Relaxed crystal structures

Y2PbO (P4/nmm), relaxed in r2SCAN:
{"group": "P4/nmm", "origin": 2, "cell": {"a": 4.512, "c": 8.811}, "sites": [["Y", "2a", 0.75, 0.25, 0], ["Y", "2c", 0.25, 0.25, 0.3316], ["Pb", "2c", 0.25, 0.25, 0.6994], ["O", "2c", 0.25, 0.25, 0.0718]]}

Y2PbO (I-42d), relaxed in r2SCAN:
{"group": "I-42d", "cell": {"a": 6.946, "c": 7.928}, "sites": [["O", "4a", 0, 0, 0], ["Pb", "4b", 0, 0, 0.5], ["Y", "8d", 0.1455, 0.25, 0.125]]}

Y2TiO5 (Pnma), relaxed in PBE0:
{"group": "Pnma", "cell": {"a": 10.328, "b": 3.68, "c": 11.213}, "sites": [["Y", "4c", 0.1154, 0.25, 0.2229], ["Y", "4c", 0.1362, 0.25, 0.5562], ["Ti", "4c", 0.1744, 0.25, 0.8803], ["O", "4c", 0.0081, 0.25, 0.8453], ["O", "4c", 0.225, 0.25, 0.0422], ["O", "4c", 0.2571, 0.25, 0.7299], ["O", "4c", 0.265, 0.25, 0.3832], ["O", "4c", 0.4944, 0.25, 0.105]]}
